Relaxed structures from a DFT study of the Si vacancy at the Si core of the basal 30° Shockley partial in SiC (P63mc)

They can include metastable forms and reference structures, such as a clean host or a free molecule. Learned potentials proposed many of the starting structures, and made any amorphous part.

The defect in the perfect supercell (C448Si447, charge -1, net moment 3 μB), relaxed in r2SCAN:
895
Lattice="18.6574 -20.1532 -1.5388 18.6574 20.1532 1.5388 0 0 12.3107" pbc="T T T"
Si 17.77 -17.649 -0.003
C 17.763 -15.732 0.009
Si 15.993 -15.117 0.002
Si 21.323 -15.118 -0.002
C 15.99 -13.225 0
C 21.324 -13.225 0.001
Si 14.215 -12.597 0
Si 19.545 -12.6 -0.002
Si 24.876 -12.597 0
C 14.214 -10.701 0
C 19.546 -10.702 0
C 24.877 -10.702 0
Si 10.661 -10.078 0
Si 15.992 -10.08 0
Si 21.323 -10.08 0
Si 26.653 -10.078 0
C 10.661 -8.189 0
C 15.992 -8.189 0
C 21.323 -8.189 0
C 26.654 -8.189 0
Si 7.107 -7.558 0
Si 12.438 -7.558 0
Si 17.769 -7.559 0
Si 23.1 -7.559 0
Si 28.431 -7.558 0
C 7.109 -5.664 0
C 12.438 -5.663 0
C 17.769 -5.664 0
C 23.1 -5.664 0
C 28.43 -5.664 0
Si 5.33 -5.038 0
Si 10.661 -5.04 0
Si 15.992 -5.041 0
Si 21.323 -5.041 0
Si 26.654 -5.04 0
Si 31.987 -5.036 0
C 5.333 -3.151 0
C 10.663 -3.151 0
C 15.993 -3.151 0
C 21.323 -3.151 0
C 26.653 -3.151 0
C 31.986 -3.149 0
Si 3.55 -2.52 0
Si 8.884 -2.52 0
Si 14.215 -2.521 0
Si 19.546 -2.521 0
Si 24.877 -2.52 0
Si 30.212 -2.518 0
C 35.373 -0.681 0
C 3.563 -0.626 0
C 8.888 -0.625 0
C 14.216 -0.626 0
C 19.546 -0.626 0
C 24.875 -0.626 0
C 30.206 -0.624 0
Si 5.331 -0.002 0
Si 10.662 -0.002 0
Si 15.992 -0.002 0
Si 21.323 -0.002 0
Si 26.654 -0.002 0
Si 31.991 -0.004 0
C 18.654 -18.262 1.543
Si 20.431 -17.639 1.534
C 15.1 -15.738 1.541
C 20.434 -15.739 1.538
Si 18.654 -15.117 1.538
C 13.325 -13.226 1.539
C 18.658 -13.225 1.54
C 23.989 -13.227 1.539
Si 16.881 -12.598 1.538
Si 22.211 -12.597 1.539
C 11.549 -10.701 1.539
C 16.88 -10.701 1.539
C 22.212 -10.701 1.539
Si 13.326 -10.078 1.539
Si 18.658 -10.08 1.538
Si 23.988 -10.079 1.539
C 7.996 -8.19 1.539
C 13.326 -8.189 1.539
C 18.658 -8.189 1.539
C 23.988 -8.189 1.539
C 29.319 -8.19 1.539
Si 9.772 -7.558 1.539
Si 15.104 -7.559 1.539
Si 20.434 -7.559 1.539
Si 25.765 -7.558 1.539
C 9.773 -5.664 1.539
C 15.104 -5.664 1.539
C 20.434 -5.664 1.539
C 25.765 -5.664 1.539
C 31.096 -5.664 1.539
Si 7.995 -5.039 1.539
Si 13.327 -5.04 1.539
Si 18.658 -5.041 1.539
Si 23.989 -5.04 1.539
Si 29.32 -5.039 1.539
C 7.998 -3.151 1.539
C 13.328 -3.151 1.539
C 18.658 -3.152 1.539
C 23.988 -3.151 1.539
C 29.319 -3.151 1.539
Si 6.218 -2.519 1.539
Si 11.55 -2.52 1.539
Si 16.881 -2.521 1.539
Si 22.212 -2.521 1.539
Si 27.543 -2.52 1.539
Si 32.88 -2.515 1.539
C 6.225 -0.625 1.539
C 11.552 -0.625 1.539
C 16.881 -0.626 1.539
C 22.211 -0.626 1.539
C 27.54 -0.625 1.539
C 32.863 -0.622 1.549
Si 2.659 0.004 1.527
Si 7.997 -0.002 1.539
Si 13.327 -0.002 1.539
Si 18.657 -0.002 1.539
Si 23.988 -0.002 1.539
Si 29.32 -0.002 1.539
Si 34.662 0.004 1.539
C 2.671 1.891 1.539
C 7.999 1.888 1.539
C 13.328 1.887 1.539
C 18.658 1.886 1.539
C 23.987 1.887 1.539
C 29.317 1.888 1.539
C 34.645 1.891 1.543
Si 4.441 2.517 1.539
Si 9.773 2.518 1.539
Si 15.104 2.518 1.539
Si 20.434 2.518 1.539
Si 25.765 2.518 1.539
Si 31.098 2.517 1.538
C 4.446 4.414 1.54
C 9.775 4.413 1.539
C 15.104 4.412 1.539
C 20.434 4.412 1.539
C 25.764 4.413 1.539
C 31.094 4.414 1.539
Si 7.996 5.036 1.539
Si 13.327 5.036 1.539
Si 18.658 5.036 1.539
Si 23.988 5.037 1.539
Si 29.32 5.036 1.539
C 7.997 6.926 1.539
C 13.327 6.925 1.539
C 18.657 6.924 1.539
C 23.988 6.925 1.539
C 29.318 6.926 1.539
Si 11.55 7.556 1.539
Si 16.881 7.556 1.539
Si 22.211 7.557 1.539
Si 27.542 7.556 1.539
C 16.88 9.449 1.539
C 22.211 9.45 1.539
C 11.55 9.451 1.539
C 27.541 9.451 1.539
Si 13.327 10.075 1.539
Si 18.657 10.075 1.539
Si 23.988 10.075 1.539
C 13.326 11.962 1.539
C 18.657 11.96 1.539
C 23.988 11.962 1.539
Si 15.104 12.596 1.539
Si 20.433 12.596 1.539
C 15.104 14.487 1.539
C 20.434 14.486 1.539
Si 18.657 15.118 1.539
C 18.657 17.005 1.539
Si 16.885 17.644 1.539
C 0.97 -0.68 1.677
Si 17.769 -17.635 3.076
C 17.767 -15.738 3.079
Si 15.991 -15.117 3.078
Si 21.32 -15.119 3.076
C 15.991 -13.226 3.078
C 21.323 -13.227 3.078
Si 14.215 -12.597 3.077
Si 19.546 -12.597 3.077
Si 24.876 -12.598 3.078
C 14.215 -10.701 3.078
C 19.546 -10.7 3.078
C 24.877 -10.702 3.078
Si 10.661 -10.078 3.078
Si 15.992 -10.079 3.078
Si 21.323 -10.079 3.078
Si 26.654 -10.078 3.078
C 10.661 -8.189 3.078
C 15.992 -8.189 3.078
C 21.323 -8.189 3.078
C 26.654 -8.189 3.078
Si 7.107 -7.557 3.078
Si 12.438 -7.558 3.078
Si 17.769 -7.559 3.077
Si 23.1 -7.559 3.078
Si 28.431 -7.558 3.078
C 7.108 -5.664 3.078
C 12.438 -5.663 3.078
C 17.769 -5.664 3.078
C 23.1 -5.664 3.078
C 28.43 -5.664 3.078
Si 5.329 -5.038 3.077
Si 10.661 -5.04 3.078
Si 15.992 -5.041 3.078
Si 21.323 -5.041 3.077
Si 26.654 -5.04 3.078
Si 31.986 -5.038 3.078
C 5.331 -3.151 3.077
C 10.662 -3.151 3.078
C 15.993 -3.151 3.078
C 21.323 -3.151 3.077
C 26.653 -3.151 3.077
C 31.983 -3.151 3.078
Si 3.549 -2.515 3.072
Si 8.884 -2.52 3.078
Si 14.215 -2.521 3.078
Si 19.546 -2.521 3.078
Si 24.877 -2.52 3.077
Si 30.209 -2.519 3.078
C 3.568 -0.622 3.079
C 8.888 -0.625 3.078
C 14.216 -0.626 3.078
C 19.546 -0.626 3.078
C 24.875 -0.626 3.077
C 30.201 -0.625 3.08
C 35.532 -0.626 3.083
Si 5.334 -0.001 3.079
Si 10.662 -0.002 3.078
Si 15.992 -0.002 3.078
Si 21.323 -0.002 3.078
Si 26.653 -0.002 3.077
Si 31.981 -0.001 3.08
Si 37.307 0.004 3.064
C 5.335 1.889 3.078
C 10.663 1.887 3.078
C 15.993 1.886 3.078
C 21.322 1.887 3.078
C 26.652 1.887 3.078
C 31.98 1.889 3.08
Si 7.107 2.518 3.078
Si 12.439 2.518 3.078
Si 17.769 2.518 3.078
Si 23.1 2.518 3.077
Si 28.431 2.518 3.077
Si 33.761 2.518 3.077
C 7.11 4.414 3.078
C 12.439 4.412 3.078
C 17.769 4.412 3.078
C 23.099 4.412 3.078
C 28.429 4.413 3.078
Si 5.33 5.035 3.078
Si 10.662 5.036 3.078
Si 15.992 5.036 3.078
Si 21.323 5.037 3.078
Si 26.654 5.037 3.078
Si 31.984 5.036 3.078
C 10.662 6.925 3.078
C 15.992 6.924 3.078
C 21.323 6.924 3.078
C 26.653 6.925 3.078
Si 8.884 7.556 3.078
Si 14.215 7.556 3.078
Si 19.546 7.556 3.078
Si 24.876 7.557 3.078
Si 30.207 7.556 3.078
C 14.215 9.45 3.078
C 19.546 9.449 3.078
C 8.885 9.451 3.078
C 24.876 9.451 3.078
Si 10.662 10.075 3.078
Si 15.992 10.075 3.078
Si 21.322 10.076 3.078
Si 26.653 10.075 3.078
C 15.992 11.961 3.078
C 21.323 11.962 3.078
Si 12.439 12.596 3.078
Si 17.769 12.595 3.077
Si 23.099 12.595 3.078
C 17.769 14.485 3.077
C 23.101 14.486 3.078
Si 15.993 15.114 3.079
Si 21.323 15.115 3.076
C 15.992 16.992 3.081
C 21.326 16.993 3.075
Si 19.543 17.644 3.074
C 18.654 -18.263 4.616
Si 20.432 -17.638 4.616
C 15.101 -15.738 4.616
C 20.434 -15.74 4.616
Si 18.656 -15.118 4.616
C 13.326 -13.226 4.617
C 18.658 -13.226 4.616
C 23.989 -13.228 4.616
Si 16.881 -12.598 4.616
Si 22.211 -12.598 4.616
C 11.549 -10.701 4.617
C 16.881 -10.701 4.616
C 22.212 -10.702 4.616
Si 13.327 -10.079 4.617
Si 18.658 -10.079 4.617
Si 23.988 -10.079 4.616
C 7.996 -8.189 4.617
C 13.327 -8.189 4.617
C 18.657 -8.189 4.617
C 23.988 -8.189 4.616
C 29.319 -8.19 4.616
Si 9.772 -7.558 4.617
Si 15.104 -7.559 4.617
Si 20.434 -7.559 4.616
Si 25.765 -7.559 4.616
C 9.773 -5.664 4.617
C 15.104 -5.663 4.617
C 20.434 -5.663 4.616
C 25.765 -5.664 4.616
C 31.095 -5.664 4.616
Si 7.995 -5.039 4.616
Si 13.327 -5.04 4.617
Si 18.658 -5.041 4.616
Si 23.988 -5.04 4.616
Si 29.319 -5.039 4.617
C 7.997 -3.151 4.617
C 13.328 -3.151 4.617
C 18.658 -3.151 4.616
C 23.988 -3.151 4.616
C 29.317 -3.151 4.617
Si 6.217 -2.519 4.616
Si 11.55 -2.52 4.617
Si 16.881 -2.521 4.617
Si 22.211 -2.521 4.616
Si 27.542 -2.52 4.616
Si 32.873 -2.519 4.616
C 0.882 -0.622 4.623
C 6.225 -0.625 4.619
C 11.552 -0.626 4.616
C 16.881 -0.626 4.617
C 22.21 -0.626 4.616
C 27.538 -0.625 4.617
C 32.868 -0.625 4.619
Si 2.661 -0.004 4.611
Si 7.998 -0.002 4.618
Si 13.327 -0.002 4.617
Si 18.658 -0.002 4.617
Si 23.988 -0.002 4.616
Si 29.316 -0.001 4.617
Si 34.649 -0.002 4.616
C 2.664 1.888 4.615
C 7.999 1.887 4.617
C 13.328 1.887 4.617
C 18.658 1.886 4.617
C 23.987 1.887 4.616
C 29.316 1.888 4.617
C 34.646 1.889 4.617
Si 4.44 2.516 4.615
Si 9.773 2.518 4.617
Si 15.104 2.518 4.617
Si 20.434 2.518 4.616
Si 25.765 2.518 4.616
Si 31.095 2.519 4.617
C 4.443 4.413 4.616
C 9.775 4.413 4.617
C 15.104 4.412 4.617
C 20.434 4.412 4.616
C 25.764 4.413 4.616
C 31.093 4.414 4.617
Si 7.996 5.036 4.617
Si 13.327 5.036 4.617
Si 18.658 5.036 4.617
Si 23.988 5.037 4.616
Si 29.318 5.037 4.617
C 7.997 6.926 4.617
C 13.327 6.925 4.617
C 18.657 6.924 4.617
C 23.987 6.925 4.617
C 29.317 6.926 4.617
Si 11.55 7.556 4.617
Si 16.881 7.556 4.617
Si 22.211 7.557 4.617
Si 27.541 7.557 4.617
C 16.881 9.449 4.617
C 11.55 9.45 4.617
C 22.211 9.45 4.617
C 27.541 9.451 4.617
Si 13.327 10.075 4.617
Si 18.657 10.075 4.617
Si 23.988 10.076 4.617
C 13.326 11.962 4.617
C 18.657 11.961 4.617
C 23.988 11.963 4.617
Si 15.104 12.595 4.617
Si 20.434 12.597 4.617
C 15.102 14.486 4.618
C 20.434 14.488 4.616
Si 18.655 15.115 4.617
C 18.653 16.993 4.617
Si 16.882 17.634 4.614
Si 17.769 -17.635 6.156
C 17.767 -15.738 6.153
Si 15.991 -15.117 6.155
Si 21.32 -15.119 6.157
C 15.991 -13.226 6.155
C 21.323 -13.227 6.155
Si 14.215 -12.597 6.156
Si 19.546 -12.597 6.155
Si 24.876 -12.598 6.155
C 14.215 -10.701 6.155
C 19.546 -10.7 6.155
C 24.877 -10.702 6.155
Si 10.661 -10.078 6.155
Si 15.992 -10.079 6.155
Si 21.323 -10.079 6.155
Si 26.653 -10.079 6.155
C 10.661 -8.189 6.155
C 15.992 -8.189 6.155
C 21.323 -8.189 6.155
C 26.653 -8.19 6.155
Si 7.106 -7.557 6.155
Si 12.438 -7.558 6.155
Si 17.769 -7.559 6.155
Si 23.1 -7.559 6.155
Si 28.431 -7.558 6.155
C 7.107 -5.663 6.155
C 12.438 -5.663 6.155
C 17.769 -5.664 6.155
C 23.1 -5.664 6.155
C 28.43 -5.664 6.155
Si 5.328 -5.037 6.155
Si 10.661 -5.04 6.155
Si 15.992 -5.041 6.155
Si 21.323 -5.041 6.155
Si 26.654 -5.04 6.155
Si 31.984 -5.039 6.155
C 5.33 -3.15 6.155
C 10.662 -3.151 6.155
C 15.993 -3.151 6.155
C 21.323 -3.151 6.155
C 26.652 -3.151 6.155
C 31.982 -3.152 6.155
Si 3.549 -2.517 6.155
Si 8.884 -2.52 6.155
Si 14.216 -2.521 6.155
Si 19.546 -2.521 6.155
Si 24.877 -2.52 6.155
Si 30.207 -2.52 6.155
C 3.553 -0.623 6.155
C 8.889 -0.625 6.155
C 14.216 -0.626 6.155
C 19.546 -0.626 6.155
C 24.874 -0.626 6.155
C 30.203 -0.625 6.155
C 35.533 -0.624 6.155
Si -0.003 0 6.155
Si 5.329 -0.002 6.155
Si 10.663 -0.002 6.155
Si 15.992 -0.002 6.155
Si 21.323 -0.002 6.155
Si 26.652 -0.002 6.155
Si 31.983 -0.002 6.155
C 5.331 1.888 6.155
C 10.664 1.887 6.155
C 15.993 1.886 6.155
C 21.323 1.886 6.155
C 26.651 1.887 6.155
C 31.981 1.888 6.155
Si 7.106 2.517 6.155
Si 12.439 2.518 6.155
Si 17.769 2.518 6.155
Si 23.1 2.518 6.155
Si 28.429 2.518 6.155
Si 33.761 2.518 6.155
C 7.109 4.413 6.155
C 12.44 4.412 6.155
C 17.769 4.412 6.155
C 23.099 4.412 6.155
C 28.428 4.414 6.155
Si 5.329 5.035 6.155
Si 10.662 5.036 6.155
Si 15.992 5.036 6.155
Si 21.323 5.037 6.155
Si 26.653 5.037 6.155
Si 31.984 5.036 6.155
C 10.662 6.925 6.155
C 15.992 6.924 6.155
C 21.323 6.924 6.155
C 26.652 6.926 6.155
Si 8.884 7.556 6.155
Si 14.215 7.556 6.155
Si 19.546 7.557 6.155
Si 24.876 7.557 6.155
Si 30.207 7.556 6.155
C 14.215 9.45 6.155
C 19.546 9.45 6.155
C 8.885 9.451 6.155
C 24.876 9.451 6.155
Si 10.662 10.075 6.155
Si 15.992 10.075 6.155
Si 21.322 10.076 6.155
Si 26.653 10.076 6.155
C 15.992 11.961 6.156
C 21.323 11.963 6.155
Si 12.439 12.595 6.155
Si 17.769 12.595 6.156
Si 23.098 12.597 6.155
C 17.767 14.486 6.156
C 23.099 14.49 6.155
Si 15.992 15.115 6.155
Si 21.32 15.118 6.154
C 15.99 17.001 6.156
C 21.321 17.005 6.154
Si 19.54 17.639 6.15
Si 18.65 -20.149 7.708
C 18.654 -18.262 7.69
Si 20.431 -17.639 7.699
C 15.1 -15.738 7.692
C 20.434 -15.739 7.695
Si 18.655 -15.117 7.694
C 13.325 -13.226 7.694
C 18.658 -13.225 7.693
C 23.989 -13.227 7.694
Si 16.881 -12.598 7.695
Si 22.211 -12.597 7.694
C 11.549 -10.701 7.694
C 16.88 -10.701 7.694
C 22.212 -10.701 7.694
Si 13.326 -10.078 7.694
Si 18.658 -10.08 7.694
Si 23.988 -10.079 7.694
C 7.996 -8.189 7.694
C 13.326 -8.189 7.694
C 18.658 -8.189 7.694
C 23.988 -8.189 7.694
C 29.319 -8.19 7.694
Si 9.772 -7.558 7.694
Si 15.104 -7.559 7.694
Si 20.434 -7.559 7.694
Si 25.765 -7.559 7.694
C 9.773 -5.664 7.694
C 15.104 -5.664 7.694
C 20.434 -5.664 7.694
C 25.765 -5.664 7.694
C 31.095 -5.664 7.694
Si 7.995 -5.039 7.694
Si 13.327 -5.04 7.694
Si 18.658 -5.041 7.694
Si 23.988 -5.04 7.694
Si 29.319 -5.039 7.694
C 7.997 -3.151 7.694
C 13.328 -3.151 7.694
C 18.658 -3.151 7.694
C 23.988 -3.151 7.694
C 29.317 -3.151 7.694
Si 6.217 -2.519 7.695
Si 11.55 -2.52 7.694
Si 16.881 -2.521 7.694
Si 22.211 -2.521 7.694
Si 27.542 -2.52 7.694
Si 32.873 -2.519 7.694
C 0.882 -0.622 7.687
C 6.225 -0.625 7.692
C 11.552 -0.626 7.694
C 16.881 -0.626 7.694
C 22.21 -0.626 7.694
C 27.538 -0.625 7.693
C 32.868 -0.625 7.692
Si 2.661 -0.004 7.699
Si 7.997 -0.002 7.693
Si 13.327 -0.002 7.694
Si 18.658 -0.002 7.694
Si 23.988 -0.002 7.694
Si 29.316 -0.001 7.693
Si 34.648 -0.002 7.694
C 2.665 1.888 7.695
C 7.999 1.887 7.694
C 13.328 1.887 7.694
C 18.658 1.886 7.694
C 23.987 1.887 7.694
C 29.316 1.888 7.694
C 34.646 1.889 7.693
Si 4.44 2.516 7.695
Si 9.773 2.518 7.694
Si 15.104 2.518 7.694
Si 20.434 2.518 7.694
Si 25.765 2.518 7.694
Si 31.095 2.519 7.694
C 4.443 4.413 7.694
C 9.775 4.413 7.694
C 15.104 4.412 7.694
C 20.434 4.412 7.694
C 25.764 4.413 7.694
C 31.093 4.414 7.694
Si 7.996 5.036 7.694
Si 13.327 5.036 7.694
Si 18.658 5.036 7.694
Si 23.988 5.037 7.694
Si 29.318 5.037 7.694
C 7.997 6.926 7.694
C 13.327 6.925 7.694
C 18.657 6.924 7.694
C 23.987 6.925 7.694
C 29.317 6.926 7.694
Si 11.55 7.556 7.694
Si 16.881 7.556 7.694
Si 22.211 7.557 7.694
Si 27.541 7.557 7.694
C 16.881 9.449 7.694
C 11.55 9.451 7.694
C 22.211 9.45 7.694
C 27.541 9.452 7.694
Si 13.327 10.075 7.694
Si 18.658 10.075 7.694
Si 23.987 10.076 7.694
C 13.326 11.963 7.694
C 18.658 11.961 7.694
C 23.988 11.964 7.694
Si 15.104 12.595 7.694
Si 20.434 12.597 7.694
C 15.102 14.488 7.694
C 20.434 14.49 7.694
Si 18.655 15.117 7.694
C 18.656 17.002 7.694
Si 16.88 17.635 7.694
Si 17.77 -17.649 9.236
C 17.762 -15.732 9.223
Si 15.993 -15.117 9.231
Si 21.323 -15.118 9.235
C 15.99 -13.225 9.233
C 21.324 -13.225 9.232
Si 14.215 -12.597 9.233
Si 19.545 -12.6 9.234
Si 24.876 -12.598 9.233
C 14.214 -10.701 9.233
C 19.546 -10.702 9.233
C 24.877 -10.702 9.233
Si 10.661 -10.078 9.233
Si 15.992 -10.08 9.233
Si 21.323 -10.08 9.233
Si 26.653 -10.079 9.233
C 10.661 -8.189 9.233
C 15.992 -8.189 9.233
C 21.323 -8.189 9.233
C 26.653 -8.19 9.233
Si 7.107 -7.557 9.233
Si 12.438 -7.558 9.233
Si 17.769 -7.559 9.233
Si 23.1 -7.559 9.233
Si 28.431 -7.558 9.233
C 7.108 -5.664 9.233
C 12.438 -5.663 9.233
C 17.769 -5.664 9.233
C 23.1 -5.664 9.233
C 28.43 -5.664 9.233
Si 5.329 -5.038 9.234
Si 10.661 -5.04 9.233
Si 15.992 -5.041 9.233
Si 21.323 -5.041 9.233
Si 26.654 -5.04 9.233
Si 31.986 -5.038 9.233
C 5.331 -3.151 9.233
C 10.662 -3.151 9.233
C 15.993 -3.152 9.233
C 21.323 -3.151 9.233
C 26.653 -3.151 9.233
C 31.983 -3.151 9.233
Si 3.549 -2.515 9.238
Si 8.884 -2.52 9.233
Si 14.215 -2.521 9.233
Si 19.546 -2.521 9.233
Si 24.877 -2.52 9.233
Si 30.209 -2.519 9.233
C 3.568 -0.622 9.232
C 8.888 -0.625 9.233
C 14.216 -0.626 9.233
C 19.546 -0.626 9.233
C 24.875 -0.626 9.233
C 30.201 -0.625 9.23
C 35.532 -0.626 9.227
Si 5.334 -0.001 9.232
Si 10.662 -0.002 9.233
Si 15.992 -0.002 9.233
Si 21.323 -0.002 9.233
Si 26.653 -0.002 9.233
Si 31.981 -0.001 9.23
C 5.335 1.889 9.232
C 10.663 1.887 9.233
C 15.993 1.886 9.233
C 21.322 1.886 9.233
C 26.652 1.887 9.233
C 31.98 1.889 9.231
Si 7.107 2.518 9.233
Si 12.439 2.518 9.233
Si 17.769 2.518 9.233
Si 23.1 2.518 9.233
Si 28.431 2.518 9.233
Si 33.761 2.518 9.234
C 7.11 4.414 9.232
C 12.439 4.412 9.233
C 17.769 4.412 9.233
C 23.099 4.412 9.233
C 28.429 4.413 9.233
Si 5.33 5.035 9.233
Si 10.662 5.036 9.233
Si 15.992 5.036 9.233
Si 21.323 5.037 9.233
Si 26.654 5.037 9.233
Si 31.984 5.036 9.233
C 10.662 6.925 9.233
C 15.992 6.924 9.233
C 21.323 6.924 9.233
C 26.652 6.925 9.233
Si 8.884 7.556 9.233
Si 14.215 7.556 9.233
Si 19.546 7.557 9.233
Si 24.876 7.557 9.233
Si 30.207 7.556 9.233
C 14.215 9.45 9.233
C 19.546 9.45 9.233
C 8.885 9.451 9.233
C 24.876 9.451 9.233
Si 10.661 10.075 9.233
Si 15.992 10.075 9.233
Si 21.322 10.076 9.233
Si 26.653 10.075 9.233
C 15.992 11.961 9.233
C 21.323 11.963 9.233
Si 12.439 12.595 9.233
Si 17.769 12.595 9.233
Si 23.098 12.597 9.233
C 17.767 14.486 9.232
C 23.099 14.49 9.233
Si 15.992 15.115 9.233
Si 21.32 15.118 9.234
C 15.99 17.001 9.232
C 21.321 17.005 9.235
Si 19.54 17.639 9.238
C 0.969 -0.68 10.634
C 18.657 -18.106 10.772
Si 20.431 -17.65 10.772
C 15.103 -15.739 10.772
C 20.446 -15.733 10.772
Si 18.657 -15.134 10.772
C 13.326 -13.227 10.772
C 18.657 -13.232 10.772
C 23.989 -13.227 10.772
Si 16.882 -12.6 10.772
Si 22.21 -12.598 10.772
C 11.549 -10.702 10.772
C 16.881 -10.702 10.772
C 22.212 -10.701 10.772
Si 13.326 -10.078 10.772
Si 18.658 -10.08 10.772
Si 23.988 -10.079 10.772
C 7.996 -8.19 10.772
C 13.326 -8.189 10.772
C 18.657 -8.189 10.772
C 23.988 -8.189 10.772
C 29.319 -8.19 10.772
Si 9.772 -7.558 10.772
Si 15.104 -7.559 10.772
Si 20.434 -7.56 10.772
Si 25.765 -7.559 10.772
C 9.773 -5.664 10.772
C 15.104 -5.664 10.772
C 20.434 -5.664 10.772
C 25.765 -5.664 10.772
C 31.096 -5.664 10.772
Si 7.995 -5.039 10.772
Si 13.327 -5.04 10.772
Si 18.658 -5.041 10.772
Si 23.989 -5.04 10.772
Si 29.32 -5.039 10.772
C 7.998 -3.151 10.772
C 13.328 -3.151 10.772
C 18.658 -3.152 10.772
C 23.988 -3.151 10.772
C 29.319 -3.151 10.772
Si 6.218 -2.519 10.772
Si 11.55 -2.52 10.772
Si 16.881 -2.521 10.772
Si 22.212 -2.521 10.772
Si 27.543 -2.52 10.772
Si 32.88 -2.515 10.771
C 6.225 -0.625 10.772
C 11.552 -0.625 10.772
C 16.881 -0.626 10.772
C 22.211 -0.626 10.772
C 27.54 -0.625 10.772
C 32.863 -0.622 10.761
Si 2.659 0.003 10.783
Si 7.997 -0.002 10.772
Si 13.327 -0.002 10.772
Si 18.657 -0.002 10.772
Si 23.988 -0.002 10.772
Si 29.32 -0.002 10.772
Si 34.662 0.004 10.771
C 2.671 1.891 10.771
C 7.999 1.888 10.772
C 13.328 1.887 10.772
C 18.658 1.886 10.772
C 23.987 1.887 10.772
C 29.317 1.888 10.772
C 34.645 1.891 10.767
Si 4.441 2.517 10.772
Si 9.773 2.518 10.772
Si 15.104 2.518 10.772
Si 20.434 2.518 10.772
Si 25.765 2.518 10.772
Si 31.098 2.517 10.772
C 4.446 4.414 10.771
C 9.775 4.413 10.772
C 15.104 4.412 10.772
C 20.434 4.412 10.772
C 25.764 4.413 10.772
C 31.094 4.414 10.772
Si 7.996 5.036 10.772
Si 13.327 5.036 10.772
Si 18.658 5.036 10.772
Si 23.988 5.037 10.772
Si 29.32 5.036 10.772
C 7.997 6.926 10.772
C 13.327 6.925 10.772
C 18.657 6.924 10.772
C 23.988 6.925 10.772
C 29.318 6.926 10.772
Si 11.55 7.556 10.772
Si 16.881 7.556 10.772
Si 22.211 7.557 10.772
Si 27.542 7.556 10.772
C 16.881 9.449 10.772
C 11.55 9.45 10.772
C 22.211 9.45 10.772
C 27.541 9.451 10.772
Si 13.327 10.075 10.772
Si 18.657 10.075 10.772
Si 23.988 10.076 10.771
C 13.326 11.962 10.772
C 18.657 11.961 10.772
C 23.988 11.963 10.771
Si 15.104 12.595 10.771
Si 20.434 12.597 10.772
C 15.102 14.486 10.771
C 20.434 14.488 10.772
Si 18.655 15.115 10.772
C 18.653 16.993 10.771
Si 16.882 17.634 10.775
C 5.334 1.888 12.311
C 10.663 1.887 12.311
C 15.993 1.886 12.311
C 21.323 1.887 12.311
C 26.652 1.887 12.311
C 31.984 1.888 12.311
Si 7.107 2.518 12.311
Si 12.439 2.518 12.311
Si 17.769 2.518 12.311
Si 23.1 2.518 12.311
Si 28.431 2.517 12.311
Si 33.767 2.515 12.311
C 7.11 4.414 12.311
C 12.439 4.412 12.311
C 17.769 4.412 12.311
C 23.099 4.412 12.311
C 28.429 4.413 12.311
Si 5.33 5.036 12.311
Si 10.662 5.036 12.311
Si 15.992 5.036 12.311
Si 21.323 5.037 12.311
Si 26.654 5.036 12.311
Si 31.987 5.035 12.311
C 10.662 6.925 12.311
C 15.992 6.924 12.311
C 21.323 6.924 12.311
C 26.653 6.925 12.311
Si 8.884 7.556 12.311
Si 14.215 7.556 12.311
Si 19.546 7.556 12.311
Si 24.876 7.557 12.31
Si 30.207 7.556 12.311
C 14.215 9.45 12.311
C 19.546 9.449 12.31
C 8.885 9.451 12.311
C 24.876 9.45 12.31
Si 10.662 10.075 12.311
Si 15.992 10.075 12.311
Si 21.322 10.076 12.311
Si 26.653 10.075 12.311
C 15.992 11.961 12.31
C 21.323 11.962 12.31
Si 12.439 12.596 12.311
Si 17.769 12.595 12.311
Si 23.099 12.595 12.311
C 17.769 14.485 12.311
C 23.101 14.486 12.311
Si 15.993 15.114 12.309
Si 21.323 15.115 12.312
C 15.992 16.992 12.307
C 21.326 16.993 12.314
Si 19.543 17.644 12.315
